Sb3InTe6 (R-3m)

This crystal was built from Bi3InTe6 (R3m; itself a constructed crystal) by replacing Bi by Sb, then rearranging the In and Sb atoms into a pattern of space group R-3m.

Method
VASP relaxed the cell in r2SCAN+D3(BJ), with PBE PAW potentials (In_d, Sb, Te), a 450 eV cutoff, Gaussian smearing of 0.1 eV. That geometry also served for N12 (VASP). A copy was also relaxed with rev-vdW-DF2 (VASP).

Computing times, on virtual CPUs of a shared AMD EPYC server
Method | k-points | One run
r2SCAN+D3(BJ) (VASP) | 8×8×8 | 6.9 min on 16 CPUs
rev-vdW-DF2 (VASP) | 8×8×8 | 3.8 min on 16 CPUs
N12 (VASP) | 8×8×8 | 9.1 min on 8 CPUs
One run is the wall time to compute the 20-atom cell from scratch, at fixed geometry with those k-points, plus any analysis of its bands, orbitals and charges, which differs between methods.

N12 is a nonseparable gradient functional of the Minnesota family, fitted to molecules and solids. The density of states is a broadened average over interpolated bands, and can be 20% or more from the value at the Fermi level itself.

Structure
data_Sb3InTe6
_symmetry_space_group_name_H-M 'R-3m'
_symmetry_Int_Tables_number 166
_cell_length_a 4.278
_cell_length_b 4.278
_cell_length_c 122.579
_cell_angle_alpha 90
_cell_angle_beta 90
_cell_angle_gamma 120
loop_
_atom_site_label
_atom_site_fract_x
_atom_site_fract_y
_atom_site_fract_z
In1 0 0 0.2757
Sb1 0 0 0.2247
Te1 0 0 0.4281
Te2 0 0 0.0697
Te3 0 0 0.3752
Te4 0 0 0.1248
Te5 0 0 0.1786
Te6 0 0 0.3213
Sb2 0 0 0.4742
Sb3 0 0 0.0258

Properties
Property | Method and value
Formation energy (eV/atom) | r2SCAN+D3(BJ) gives −0.196, rev-vdW-DF2 gives −0.156
Volume per atom (Å³) | r2SCAN+D3(BJ) gives 32.38, rev-vdW-DF2 gives 32.27
Density of states within 0.4 eV of E_F (states/eV per atom) | r2SCAN+D3(BJ) gives 0.16, rev-vdW-DF2 gives 0.23, N12 gives 0.20

It has no band gap in r2SCAN+D3(BJ).